Relaxed structures from a DFT study of interstitial Ta in Si (Fd-3m)

They can include metastable forms and reference structures, such as a clean host or a free molecule. Learned potentials proposed many of the starting structures, and made any amorphous part.

A periodic cell (Si216Ta, charge -1), relaxed in HSE06:
217
Lattice="16.3327 0 0 0 0 16.3327 0 -16.3327 0" pbc="T T T"
Si 6.129 -15.654 0.679
Si 0.676 -15.646 0.687
Si 11.511 -15.594 0.738
Si 3.406 -12.929 0.681
Si 8.838 -12.922 0.665
Si 14.297 -12.935 0.687
Si 0.682 -10.205 0.681
Si 6.123 -10.206 0.679
Si 11.571 -10.212 0.679
Si 3.404 -7.488 0.679
Si 8.845 -7.489 0.681
Si 14.289 -7.482 0.679
Si 0.689 -4.772 0.665
Si 6.121 -4.765 0.681
Si 11.563 -4.759 0.687
Si 14.349 -2.099 0.738
Si 3.398 -2.04 0.679
Si 8.851 -2.048 0.687
Si 4.767 -14.292 2.041
Si 15.655 -14.288 2.045
Si 2.042 -11.569 2.042
Si 7.483 -11.567 2.039
Si 12.94 -11.567 2.04
Si 10.209 -8.85 2.041
Si 4.764 -8.847 2.042
Si 15.651 -8.844 2.041
Si 2.044 -6.127 2.039
Si 7.486 -6.125 2.042
Si 12.92 -6.127 2.04
Si 4.76 -3.402 2.04
Si 10.205 -3.405 2.044
Si 2.043 -0.671 2.04
Si 7.484 -0.69 2.04
Si 10.175 -14.259 2.075
Si 15.685 -3.436 2.075
Si 12.93 -0.68 2.085
Si 3.406 -15.652 3.404
Si 8.838 -15.668 3.412
Si 14.297 -15.646 3.398
Si 0.68 -12.93 3.403
Si 6.126 -12.932 3.401
Si 11.585 -12.922 3.411
Si 3.402 -10.208 3.402
Si 8.848 -10.209 3.401
Si 14.291 -10.205 3.404
Si 0.679 -7.485 3.401
Si 6.125 -7.486 3.402
Si 11.569 -7.489 3.404
Si 3.401 -4.762 3.401
Si 8.847 -4.764 3.402
Si 14.275 -4.773 3.411
Si 0.689 -2.026 3.411
Si 6.121 -2.042 3.404
Si 11.563 -2.048 3.398
Si 2.042 -14.291 4.764
Si 7.483 -14.294 4.766
Si 12.939 -14.293 4.765
Si 4.764 -11.57 4.763
Si 10.21 -11.567 4.766
Si 15.652 -11.569 4.764
Si 2.041 -8.847 4.763
Si 7.487 -8.847 4.763
Si 12.93 -8.847 4.765
Si 4.763 -6.124 4.763
Si 10.208 -6.125 4.764
Si 15.65 -6.127 4.766
Si 2.044 -3.401 4.766
Si 7.486 -3.403 4.764
Si 12.92 -3.401 4.765
Si 4.764 -0.681 4.766
Si 10.21 -0.69 4.765
Si 15.65 -0.671 4.765
Si 0.682 -15.652 6.128
Si 6.123 -15.654 6.127
Si 11.571 -15.654 6.121
Si 3.402 -12.931 6.125
Si 8.848 -12.932 6.124
Si 14.291 -12.929 6.128
Si 0.679 -10.208 6.125
Si 6.125 -10.209 6.124
Si 11.57 -10.206 6.127
Si 3.402 -7.485 6.124
Si 8.848 -7.486 6.125
Si 14.29 -7.488 6.127
Si 0.679 -4.762 6.123
Si 6.125 -4.763 6.125
Si 11.569 -4.765 6.128
Si 3.404 -2.04 6.127
Si 8.845 -2.042 6.128
Si 14.289 -2.04 6.121
Si 4.764 -14.291 7.486
Si 10.209 -14.292 7.483
Si 15.651 -14.292 7.489
Si 2.041 -11.57 7.486
Si 7.486 -11.57 7.486
Si 12.93 -11.568 7.486
Si 4.764 -8.847 7.486
Si 10.208 -8.847 7.486
Si 15.652 -8.847 7.486
Si 2.041 -6.124 7.485
Si 7.487 -6.124 7.486
Si 12.93 -6.127 7.486
Si 4.764 -3.403 7.486
Si 10.209 -3.402 7.489
Si 15.651 -3.402 7.482
Si 2.043 -0.681 7.486
Si 7.484 -0.681 7.486
Si 12.93 -0.681 7.486
Si 3.404 -15.654 8.845
Si 8.845 -15.652 8.844
Si 0.679 -12.932 8.848
Si 6.125 -12.931 8.847
Si 11.569 -12.929 8.844
Si 3.402 -10.209 8.848
Si 8.848 -10.208 8.847
Si 14.29 -10.206 8.845
Si 0.679 -7.486 8.847
Si 6.125 -7.485 8.848
Si 11.57 -7.488 8.845
Si 3.402 -4.763 8.847
Si 8.848 -4.762 8.848
Si 14.291 -4.766 8.843
Si 0.682 -2.042 8.844
Si 6.123 -2.04 8.845
Si 14.289 -15.654 8.851
Si 11.571 -2.04 8.851
Si 2.044 -14.294 10.206
Si 7.486 -14.291 10.208
Si 12.92 -14.293 10.206
Si 4.763 -11.57 10.209
Si 10.208 -11.569 10.208
Si 15.65 -11.567 10.206
Si 2.041 -8.847 10.209
Si 7.487 -8.847 10.209
Si 12.93 -8.847 10.206
Si 4.764 -6.124 10.209
Si 10.21 -6.127 10.206
Si 15.652 -6.125 10.208
Si 2.042 -3.403 10.208
Si 7.484 -3.401 10.206
Si 12.94 -3.401 10.206
Si 4.764 -0.681 10.206
Si 10.21 -0.671 10.206
Si 15.65 -0.69 10.206
Si 0.689 -15.668 11.56
Si 6.121 -15.652 11.568
Si 11.563 -15.646 11.574
Si 3.401 -12.932 11.571
Si 8.847 -12.93 11.569
Si 14.275 -12.922 11.56
Si 0.679 -10.209 11.57
Si 6.125 -10.208 11.57
Si 11.569 -10.205 11.568
Si 3.402 -7.486 11.57
Si 8.848 -7.485 11.571
Si 14.291 -7.489 11.568
Si 0.68 -4.764 11.569
Si 6.126 -4.762 11.571
Si 11.585 -4.772 11.56
Si 3.406 -2.042 11.568
Si 8.838 -2.026 11.56
Si 14.297 -2.048 11.574
Si 4.76 -14.292 12.931
Si 10.205 -14.288 12.927
Si 15.685 -14.258 12.897
Si 2.044 -11.567 12.932
Si 7.486 -11.569 12.93
Si 12.92 -11.567 12.932
Si 15.651 -8.85 12.931
Si 4.764 -8.847 12.93
Si 10.209 -8.844 12.931
Si 2.042 -6.125 12.93
Si 7.484 -6.127 12.933
Si 12.94 -6.127 12.932
Si 4.767 -3.402 12.931
Si 10.175 -3.436 12.897
Si 15.655 -3.406 12.927
Si 2.043 -0.69 12.932
Si 7.484 -0.671 12.932
Si 12.93 -0.681 12.886
Si 14.349 -15.595 14.233
Si 11.511 -2.099 14.233
Si 3.398 -15.654 14.293
Si 8.851 -15.646 14.285
Si 0.689 -12.921 14.307
Si 6.121 -12.929 14.291
Si 11.563 -12.935 14.285
Si 3.404 -10.206 14.293
Si 8.845 -10.205 14.291
Si 14.289 -10.212 14.293
Si 0.682 -7.489 14.291
Si 6.123 -7.488 14.293
Si 11.571 -7.482 14.293
Si 3.406 -4.766 14.291
Si 8.838 -4.772 14.307
Si 14.297 -4.759 14.285
Si 0.676 -2.048 14.285
Si 6.129 -2.04 14.293
Si 7.484 -14.293 15.643
Si 10.21 -11.567 15.643
Si 15.65 -6.127 15.643
Si 2.043 -3.401 15.643
Si 2.043 -14.293 15.662
Si 12.93 -14.247 15.653
Si 4.764 -11.568 15.652
Si 15.65 -11.567 15.662
Si 2.043 -8.847 15.652
Si 7.484 -8.847 15.652
Si 12.93 -8.847 15.652
Si 4.764 -6.127 15.652
Si 10.21 -6.127 15.662
Si 7.484 -3.401 15.662
Si 12.93 -3.446 15.652
Si 4.764 -0.681 15.652
Si 10.164 -0.68 15.652
Ta 12.93 -0.681 15.652
Si 15.696 -0.681 15.652

A periodic cell (Si216Ta, net moment 1 μB), relaxed in HSE06:
217
Lattice="16.3327 0 0 0 0 16.3327 0 -16.3327 0" pbc="T T T"
Si 6.125 -15.652 0.679
Si 0.67 -15.649 0.685
Si 11.491 -15.574 0.693
Si 3.403 -12.93 0.683
Si 8.843 -12.927 0.668
Si 14.304 -12.917 0.693
Si 0.684 -10.201 0.682
Si 6.127 -10.21 0.679
Si 11.569 -10.208 0.679
Si 3.41 -7.493 0.68
Si 8.847 -7.486 0.683
Si 14.29 -7.483 0.68
Si 0.702 -4.785 0.667
Si 6.118 -4.767 0.682
Si 11.566 -4.753 0.685
Si 8.834 -2.054 0.693
Si 3.4 -2.041 0.68
Si 14.385 -2.135 0.774
Si 4.765 -14.292 2.042
Si 15.654 -14.285 2.043
Si 2.042 -11.568 2.042
Si 7.487 -11.57 2.042
Si 12.936 -11.56 2.043
Si 4.769 -8.852 2.043
Si 10.209 -8.848 2.042
Si 15.652 -8.843 2.042
Si 2.053 -6.136 2.043
Si 7.485 -6.125 2.042
Si 12.924 -6.126 2.038
Si 4.76 -3.403 2.042
Si 10.202 -3.404 2.043
Si 2.042 -0.675 2.038
Si 7.477 -0.686 2.043
Si 10.177 -14.26 2.089
Si 15.718 -3.469 2.108
Si 12.956 -0.706 2.055
Si 3.402 -15.651 3.403
Si 8.834 -15.67 3.417
Si 14.296 -15.649 3.392
Si 0.681 -12.928 3.403
Si 6.125 -12.931 3.402
Si 11.587 -12.917 3.416
Si 3.404 -10.209 3.403
Si 8.848 -10.208 3.402
Si 14.292 -10.201 3.406
Si 0.682 -7.487 3.404
Si 6.126 -7.487 3.403
Si 11.568 -7.485 3.403
Si 3.404 -4.765 3.404
Si 8.844 -4.764 3.403
Si 14.278 -4.785 3.424
Si 0.702 -2.028 3.424
Si 6.118 -2.043 3.406
Si 11.566 -2.046 3.392
Si 2.041 -14.29 4.763
Si 7.481 -14.291 4.768
Si 12.938 -14.296 4.765
Si 4.764 -11.57 4.764
Si 10.208 -11.565 4.768
Si 15.652 -11.568 4.764
Si 2.043 -8.848 4.765
Si 7.487 -8.847 4.764
Si 12.93 -8.844 4.765
Si 4.765 -6.126 4.765
Si 10.207 -6.124 4.763
Si 15.654 -6.136 4.775
Si 2.053 -3.404 4.775
Si 7.485 -3.403 4.764
Si 12.924 -3.399 4.764
Si 4.761 -0.68 4.765
Si 10.212 -0.688 4.765
Si 15.649 -0.675 4.764
Si 0.681 -15.651 6.124
Si 6.12 -15.654 6.125
Si 11.57 -15.653 6.122
Si 3.402 -12.931 6.124
Si 8.847 -12.93 6.125
Si 14.293 -12.93 6.125
Si 0.681 -10.209 6.126
Si 6.125 -10.208 6.124
Si 11.571 -10.204 6.125
Si 3.403 -7.486 6.125
Si 8.848 -7.485 6.124
Si 14.291 -7.493 6.132
Si 0.682 -4.765 6.126
Si 6.126 -4.764 6.126
Si 11.568 -4.764 6.125
Si 3.41 -2.041 6.132
Si 8.847 -2.044 6.125
Si 14.29 -2.041 6.122
Si 4.763 -14.291 7.485
Si 10.208 -14.291 7.483
Si 15.653 -14.292 7.487
Si 2.042 -11.57 7.486
Si 7.486 -11.569 7.485
Si 12.931 -11.566 7.482
Si 15.654 -8.852 7.491
Si 4.764 -8.847 7.486
Si 10.208 -8.846 7.485
Si 2.043 -6.126 7.487
Si 7.487 -6.125 7.486
Si 12.93 -6.126 7.483
Si 4.769 -3.404 7.491
Si 10.209 -3.403 7.487
Si 15.652 -3.403 7.482
Si 2.043 -0.68 7.483
Si 7.483 -0.681 7.482
Si 12.93 -0.681 7.484
Si 3.403 -15.654 8.843
Si 8.841 -15.651 8.84
Si 14.289 -15.652 8.847
Si 0.68 -12.931 8.847
Si 6.123 -12.929 8.845
Si 11.568 -12.924 8.84
Si 3.402 -10.208 8.847
Si 8.846 -10.206 8.845
Si 14.29 -10.21 8.849
Si 0.681 -7.487 8.848
Si 6.125 -7.485 8.847
Si 11.571 -7.486 8.843
Si 3.404 -4.764 8.848
Si 8.848 -4.763 8.847
Si 14.292 -4.767 8.84
Si 0.685 -2.043 8.84
Si 6.127 -2.04 8.849
Si 11.569 -2.04 8.847
Si 2.046 -14.291 10.203
Si 7.482 -14.29 10.204
Si 12.923 -14.287 10.2
Si 4.763 -11.568 10.207
Si 10.207 -11.565 10.204
Si 15.652 -11.57 10.209
Si 2.042 -8.847 10.209
Si 7.486 -8.846 10.208
Si 12.931 -8.843 10.205
Si 4.764 -6.125 10.209
Si 10.208 -6.129 10.203
Si 15.652 -6.125 10.207
Si 2.042 -3.403 10.207
Si 7.487 -3.403 10.209
Si 12.936 -3.404 10.199
Si 4.76 -0.681 10.205
Si 10.204 -0.673 10.2
Si 15.654 -0.686 10.199
Si 0.695 -15.67 11.556
Si 6.118 -15.651 11.563
Si 11.55 -15.633 11.556
Si 3.403 -12.93 11.569
Si 8.84 -12.923 11.562
Si 14.278 -12.926 11.565
Si 0.68 -10.208 11.57
Si 6.123 -10.206 11.568
Si 11.568 -10.201 11.563
Si 3.402 -7.485 11.57
Si 8.847 -7.486 11.569
Si 14.293 -7.486 11.569
Si 0.681 -4.764 11.567
Si 6.125 -4.763 11.57
Si 11.587 -4.777 11.556
Si 14.304 -2.054 11.556
Si 3.403 -2.044 11.569
Si 8.843 -2.029 11.566
Si 12.927 -0.677 12.845
Si 4.761 -14.291 12.93
Si 10.197 -14.281 12.92
Si 15.7 -14.26 12.899
Si 2.046 -11.564 12.93
Si 7.482 -11.565 12.929
Si 12.923 -11.561 12.926
Si 4.763 -8.846 12.93
Si 10.208 -8.844 12.93
Si 15.653 -8.848 12.931
Si 2.041 -6.124 12.929
Si 7.481 -6.129 12.93
Si 12.938 -6.126 12.934
Si 10.177 -3.451 12.899
Si 4.765 -3.403 12.931
Si 15.654 -3.404 12.924
Si 2.043 -0.688 12.934
Si 7.478 -0.673 12.926
Si 14.303 -15.574 14.213
Si 11.491 -2.054 14.213
Si 3.4 -15.653 14.292
Si 8.834 -15.634 14.273
Si 0.694 -12.917 14.309
Si 6.118 -12.924 14.29
Si 11.55 -12.917 14.272
Si 3.403 -10.204 14.293
Si 8.841 -10.201 14.29
Si 14.289 -10.208 14.291
Si 0.681 -7.485 14.29
Si 6.12 -7.486 14.293
Si 11.57 -7.483 14.292
Si 3.402 -4.764 14.29
Si 8.834 -4.778 14.309
Si 14.296 -4.753 14.288
Si 0.67 -2.046 14.288
Si 6.125 -2.04 14.291
Si 7.478 -14.287 15.645
Si 12.927 -14.206 15.649
Si 10.204 -11.561 15.645
Si 15.649 -6.126 15.646
Si 2.042 -3.399 15.646
Si 10.123 -0.677 15.649
Ta 12.927 -0.677 15.649
Si 2.043 -14.295 15.66
Si 4.76 -11.566 15.653
Si 15.654 -11.56 15.658
Si 2.043 -8.844 15.652
Si 7.483 -8.843 15.653
Si 12.93 -8.845 15.652
Si 4.761 -6.126 15.652
Si 10.212 -6.126 15.66
Si 7.477 -3.404 15.658
Si 12.956 -3.416 15.678
Si 4.762 -0.681 15.652
Si 15.666 -0.706 15.678

A periodic cell (Si216Ta, charge +1, net moment 2 μB), relaxed in HSE06:
217
Lattice="16.3327 0 0 0 0 16.3327 0 -16.3327 0" pbc="T T T"
Si 6.124 -15.652 0.68
Si 0.698 -15.631 0.699
Si 11.511 -15.531 0.738
Si 3.41 -12.924 0.683
Si 8.831 -12.915 0.666
Si 14.312 -12.912 0.699
Si 0.686 -10.201 0.683
Si 6.123 -10.203 0.68
Si 11.569 -10.206 0.68
Si 3.407 -7.487 0.68
Si 8.845 -7.488 0.684
Si 14.291 -7.487 0.68
Si 0.696 -4.779 0.666
Si 6.123 -4.765 0.684
Si 11.559 -4.763 0.691
Si 8.848 -2.051 0.691
Si 14.412 -2.099 0.738
Si 3.405 -2.041 0.68
Si 4.766 -14.291 2.043
Si 15.661 -14.283 2.049
Si 2.044 -11.566 2.042
Si 7.479 -11.563 2.045
Si 12.934 -11.559 2.044
Si 4.764 -8.847 2.044
Si 10.207 -8.849 2.043
Si 15.653 -8.845 2.043
Si 2.048 -6.132 2.045
Si 7.484 -6.126 2.043
Si 12.926 -6.132 2.039
Si 4.762 -3.404 2.043
Si 10.202 -3.409 2.047
Si 2.052 -0.677 2.044
Si 7.479 -0.684 2.039
Si 10.142 -14.241 2.108
Si 15.702 -3.469 2.108
Si 12.925 -0.685 2.063
Si 3.409 -15.651 3.408
Si 8.822 -15.671 3.428
Si 14.299 -15.645 3.397
Si 0.687 -12.924 3.408
Si 6.123 -12.93 3.404
Si 11.583 -12.915 3.418
Si 3.403 -10.207 3.404
Si 8.846 -10.207 3.404
Si 14.293 -10.202 3.408
Si 0.681 -7.488 3.404
Si 6.124 -7.486 3.404
Si 11.565 -7.488 3.404
Si 3.404 -4.765 3.404
Si 8.842 -4.768 3.407
Si 14.272 -4.789 3.428
Si 11.559 -2.051 3.402
Si 0.696 -2.027 3.418
Si 6.123 -2.045 3.404
Si 2.044 -14.29 4.765
Si 7.473 -14.288 4.776
Si 12.934 -14.294 4.767
Si 4.763 -11.568 4.765
Si 10.204 -11.563 4.771
Si 15.653 -11.566 4.765
Si 2.042 -8.848 4.765
Si 7.485 -8.847 4.765
Si 12.929 -8.844 4.765
Si 4.764 -6.126 4.765
Si 10.206 -6.126 4.765
Si 15.655 -6.137 4.776
Si 2.048 -3.406 4.771
Si 7.484 -3.404 4.765
Si 12.926 -3.4 4.771
Si 4.766 -0.681 4.765
Si 10.21 -0.684 4.771
Si 15.649 -0.677 4.767
Si 6.118 -15.653 6.132
Si 11.57 -15.652 6.126
Si 0.682 -15.65 6.125
Si 3.403 -12.929 6.126
Si 8.845 -12.93 6.127
Si 14.294 -12.928 6.125
Si 0.681 -10.208 6.126
Si 6.124 -10.208 6.125
Si 11.569 -10.203 6.126
Si 3.403 -7.486 6.125
Si 8.846 -7.486 6.125
Si 14.29 -7.493 6.132
Si 0.681 -4.765 6.127
Si 6.124 -4.765 6.125
Si 11.565 -4.765 6.126
Si 3.407 -2.041 6.126
Si 8.845 -2.045 6.126
Si 14.291 -2.041 6.126
Si 4.76 -14.29 7.489
Si 10.206 -14.291 7.484
Si 15.653 -14.29 7.486
Si 2.042 -11.568 7.486
Si 7.484 -11.568 7.486
Si 12.93 -11.566 7.482
Si 15.654 -8.85 7.489
Si 4.763 -8.847 7.486
Si 10.205 -8.847 7.486
Si 2.042 -6.126 7.486
Si 7.485 -6.126 7.486
Si 12.929 -6.126 7.483
Si 4.764 -3.405 7.486
Si 10.207 -3.404 7.488
Si 15.653 -3.404 7.484
Si 2.044 -0.68 7.482
Si 7.484 -0.681 7.483
Si 12.93 -0.681 7.485
Si 3.402 -15.654 8.847
Si 8.841 -15.651 8.841
Si 14.291 -15.652 8.844
Si 0.681 -12.93 8.846
Si 6.123 -12.929 8.847
Si 11.566 -12.924 8.84
Si 3.403 -10.208 8.847
Si 8.845 -10.207 8.846
Si 14.29 -10.208 8.847
Si 0.681 -7.488 8.847
Si 6.124 -7.486 8.847
Si 11.569 -7.487 8.842
Si 3.403 -4.765 8.846
Si 8.846 -4.765 8.846
Si 14.293 -4.769 8.841
Si 0.686 -2.044 8.84
Si 6.123 -2.041 8.842
Si 11.569 -2.041 8.845
Si 2.044 -14.289 10.205
Si 7.484 -14.29 10.205
Si 12.927 -14.287 10.196
Si 4.763 -11.568 10.207
Si 10.208 -11.566 10.205
Si 15.655 -11.566 10.205
Si 2.042 -8.847 10.207
Si 7.484 -8.848 10.207
Si 12.93 -8.844 10.205
Si 4.763 -6.126 10.207
Si 10.204 -6.132 10.202
Si 15.653 -6.126 10.205
Si 2.044 -3.403 10.205
Si 7.479 -3.406 10.202
Si 12.934 -3.406 10.198
Si 4.767 -0.68 10.205
Si 10.205 -0.677 10.198
Si 15.657 -0.684 10.196
Si 0.692 -15.668 11.557
Si 6.125 -15.65 11.567
Si 11.55 -15.631 11.551
Si 3.404 -12.93 11.569
Si 8.842 -12.924 11.563
Si 14.275 -12.918 11.557
Si 0.681 -10.207 11.569
Si 6.123 -10.208 11.568
Si 11.566 -10.201 11.563
Si 3.403 -7.488 11.568
Si 8.845 -7.488 11.569
Si 14.294 -7.486 11.567
Si 0.687 -4.769 11.563
Si 6.123 -4.765 11.569
Si 11.583 -4.779 11.554
Si 14.312 -2.06 11.551
Si 3.41 -2.044 11.563
Si 8.831 -2.027 11.554
Si 12.911 -0.699 12.84
Si 4.764 -14.29 12.929
Si 10.201 -14.283 12.921
Si 15.691 -14.252 12.892
Si 2.044 -11.566 12.927
Si 7.484 -11.566 12.929
Si 12.927 -11.557 12.925
Si 4.76 -8.85 12.929
Si 10.206 -8.845 12.93
Si 15.653 -8.847 12.929
Si 2.044 -6.126 12.929
Si 7.474 -6.137 12.927
Si 12.934 -6.128 12.933
Si 10.142 -3.469 12.88
Si 4.765 -3.404 12.929
Si 15.661 -3.41 12.921
Si 2.054 -0.684 12.925
Si 7.482 -0.677 12.933
Si 14.343 -15.6 14.239
Si 11.511 -2.099 14.17
Si 3.406 -15.652 14.291
Si 8.853 -15.645 14.284
Si 0.692 -12.918 14.307
Si 6.125 -12.928 14.289
Si 11.55 -12.912 14.27
Si 3.402 -10.208 14.293
Si 8.841 -10.202 14.29
Si 14.291 -10.205 14.291
Si 0.682 -7.486 14.289
Si 6.118 -7.493 14.292
Si 11.57 -7.487 14.291
Si 3.409 -4.769 14.289
Si 8.822 -4.789 14.31
Si 14.298 -4.758 14.284
Si 0.698 -2.06 14.27
Si 6.124 -2.041 14.291
Si 7.482 -14.294 15.648
Si 10.205 -11.559 15.648
Si 15.649 -6.128 15.648
Si 2.052 -3.405 15.648
Ta 12.934 -0.677 15.648
Si 2.054 -14.287 15.656
Si 12.911 -14.202 15.671
Si 4.767 -11.566 15.652
Si 15.657 -11.557 15.656
Si 2.044 -8.844 15.652
Si 7.484 -8.844 15.653
Si 12.93 -8.846 15.652
Si 4.766 -6.126 15.653
Si 10.21 -6.132 15.656
Si 7.479 -3.4 15.656
Si 12.925 -3.424 15.657
Si 4.765 -0.681 15.652
Si 10.186 -0.685 15.657
Si 15.742 -0.699 15.671

A periodic cell (Si216Ta, charge +2, net moment 3 μB), relaxed in HSE06:
217
Lattice="16.3327 0 0 0 0 16.3327 0 -16.3327 0" pbc="T T T"
Si 6.12 -15.652 0.681
Si 0.694 -15.634 0.7
Si 3.407 -12.926 0.685
Si 8.826 -12.909 0.663
Si 14.31 -12.917 0.7
Si 0.685 -10.204 0.685
Si 6.121 -10.204 0.68
Si 11.568 -10.203 0.681
Si 3.406 -7.49 0.68
Si 8.842 -7.49 0.685
Si 14.291 -7.491 0.681
Si 0.701 -4.785 0.663
Si 6.121 -4.769 0.685
Si 11.55 -4.777 0.7
Si 8.834 -2.061 0.7
Si 3.407 -2.042 0.681
Si 11.49 -15.574 0.76
Si 14.37 -2.121 0.76
Si 4.764 -14.289 2.044
Si 2.045 -11.566 2.043
Si 7.476 -11.56 2.048
Si 12.931 -11.557 2.044
Si 4.764 -8.847 2.045
Si 10.206 -8.848 2.044
Si 15.654 -8.847 2.044
Si 2.051 -6.134 2.048
Si 7.482 -6.128 2.043
Si 12.929 -6.137 2.044
Si 4.763 -3.405 2.044
Si 2.053 -0.68 2.044
Si 7.474 -0.682 2.044
Si 15.662 -14.281 2.052
Si 10.14 -14.224 2.109
Si 15.719 -3.47 2.109
Si 10.197 -3.413 2.052
Si 12.93 -0.681 2.106
Si 8.826 -15.67 3.424
Si 3.407 -15.649 3.408
Si 14.31 -15.634 3.416
Si 0.689 -12.922 3.412
Si 6.122 -12.929 3.405
Si 11.586 -12.909 3.424
Si 3.404 -10.207 3.405
Si 8.845 -10.205 3.405
Si 14.295 -10.204 3.407
Si 0.682 -7.489 3.405
Si 6.123 -7.488 3.405
Si 11.565 -7.49 3.408
Si 3.405 -4.766 3.405
Si 8.838 -4.773 3.412
Si 14.274 -4.785 3.424
Si 11.55 -2.061 3.416
Si 0.701 -2.025 3.424
Si 6.121 -2.046 3.408
Si 2.045 -14.29 4.767
Si 7.476 -14.286 4.773
Si 12.931 -14.29 4.776
Si 4.763 -11.567 4.766
Si 10.202 -11.56 4.773
Si 15.653 -11.566 4.767
Si 2.043 -8.848 4.766
Si 7.484 -8.847 4.766
Si 12.93 -8.847 4.766
Si 4.764 -6.127 4.766
Si 10.206 -6.128 4.767
Si 15.658 -6.134 4.773
Si 2.051 -3.409 4.773
Si 7.482 -3.404 4.767
Si 12.929 -3.405 4.776
Si 4.764 -0.681 4.766
Si 10.206 -0.682 4.776
Si 15.654 -0.68 4.776
Si 6.121 -15.653 6.129
Si 11.568 -15.652 6.13
Si 0.685 -15.649 6.129
Si 3.404 -12.928 6.126
Si 8.845 -12.929 6.128
Si 14.295 -12.926 6.129
Si 0.682 -10.207 6.126
Si 6.124 -10.208 6.126
Si 11.57 -10.204 6.129
Si 3.403 -7.487 6.126
Si 8.845 -7.488 6.126
Si 14.29 -7.49 6.129
Si 0.682 -4.766 6.128
Si 6.123 -4.766 6.126
Si 11.565 -4.769 6.129
Si 3.406 -2.041 6.129
Si 8.842 -2.046 6.129
Si 14.291 -2.042 6.13
Si 4.764 -14.289 7.486
Si 10.206 -14.289 7.486
Si 15.654 -14.289 7.486
Si 2.043 -11.567 7.486
Si 7.484 -11.567 7.487
Si 12.93 -11.567 7.486
Si 4.764 -8.847 7.486
Si 10.205 -8.847 7.486
Si 15.655 -8.847 7.486
Si 2.043 -6.127 7.487
Si 7.484 -6.127 7.486
Si 12.93 -6.127 7.486
Si 4.764 -3.406 7.486
Si 10.206 -3.405 7.486
Si 15.654 -3.405 7.486
Si 2.044 -0.681 7.486
Si 7.483 -0.681 7.486
Si 12.93 -0.681 7.486
Si 3.406 -15.653 8.843
Si 14.291 -15.652 8.842
Si 8.842 -15.649 8.843
Si 0.682 -12.929 8.844
Si 6.123 -12.928 8.846
Si 11.565 -12.926 8.843
Si 3.403 -10.208 8.846
Si 8.845 -10.207 8.846
Si 14.29 -10.204 8.843
Si 0.682 -7.487 8.846
Si 6.124 -7.487 8.846
Si 11.57 -7.49 8.843
Si 3.404 -4.766 8.846
Si 8.845 -4.766 8.844
Si 14.295 -4.769 8.843
Si 0.685 -2.046 8.843
Si 6.121 -2.041 8.843
Si 11.568 -2.042 8.842
Si 2.051 -14.286 10.199
Si 7.482 -14.29 10.205
Si 12.929 -14.29 10.196
Si 4.764 -11.567 10.206
Si 10.206 -11.566 10.205
Si 15.658 -11.56 10.199
Si 2.043 -8.847 10.206
Si 7.484 -8.848 10.206
Si 12.93 -8.847 10.206
Si 4.763 -6.127 10.206
Si 10.202 -6.134 10.199
Si 15.653 -6.128 10.205
Si 2.045 -3.404 10.205
Si 7.476 -3.409 10.199
Si 12.931 -3.405 10.196
Si 4.764 -0.681 10.206
Si 10.206 -0.68 10.196
Si 15.654 -0.682 10.196
Si 0.701 -15.67 11.548
Si 14.274 -12.909 11.548
Si 11.586 -4.785 11.548
Si 8.826 -2.025 11.548
Si 6.121 -15.649 11.565
Si 11.55 -15.634 11.556
Si 3.405 -12.929 11.568
Si 8.838 -12.922 11.561
Si 0.682 -10.205 11.568
Si 6.123 -10.207 11.567
Si 11.565 -10.204 11.565
Si 3.404 -7.488 11.567
Si 8.845 -7.489 11.568
Si 14.295 -7.49 11.565
Si 0.689 -4.773 11.561
Si 6.122 -4.766 11.568
Si 14.31 -2.061 11.556
Si 3.407 -2.046 11.565
Si 4.763 -14.289 12.928
Si 10.197 -14.281 12.92
Si 15.719 -14.224 12.863
Si 2.051 -11.56 12.925
Si 7.482 -11.566 12.929
Si 12.929 -11.557 12.929
Si 4.764 -8.847 12.928
Si 10.206 -8.847 12.928
Si 15.654 -8.848 12.928
Si 2.045 -6.128 12.929
Si 7.476 -6.134 12.925
Si 12.931 -6.137 12.929
Si 10.14 -3.47 12.863
Si 4.764 -3.405 12.928
Si 15.662 -3.413 12.92
Si 2.053 -0.681 12.929
Si 7.474 -0.68 12.929
Si 12.93 -0.681 12.866
Si 14.37 -15.574 14.212
Si 11.49 -2.121 14.213
Si 3.407 -15.652 14.291
Si 8.834 -15.634 14.272
Si 0.701 -12.909 14.309
Si 6.121 -12.926 14.287
Si 11.55 -12.917 14.272
Si 3.406 -10.204 14.292
Si 8.842 -10.204 14.287
Si 14.291 -10.203 14.291
Si 0.685 -7.49 14.287
Si 6.121 -7.49 14.292
Si 11.568 -7.491 14.291
Si 3.407 -4.769 14.287
Si 8.826 -4.785 14.309
Si 14.31 -4.777 14.272
Si 0.694 -2.061 14.272
Si 6.12 -2.042 14.291
Si 2.053 -14.29 15.653
Si 7.474 -14.29 15.652
Si 12.93 -14.228 15.652
Si 4.764 -11.567 15.652
Si 10.206 -11.557 15.652
Si 15.654 -11.557 15.653
Si 2.044 -8.847 15.652
Si 7.483 -8.847 15.652
Si 12.93 -8.847 15.652
Si 4.764 -6.127 15.652
Si 10.206 -6.137 15.653
Si 15.654 -6.137 15.652
Si 12.93 -3.467 15.653
Si 2.053 -3.405 15.652
Si 7.474 -3.405 15.653
Si 4.764 -0.681 15.652
Si 10.144 -0.681 15.652
Ta 12.93 -0.681 15.652
Si 15.716 -0.681 15.652
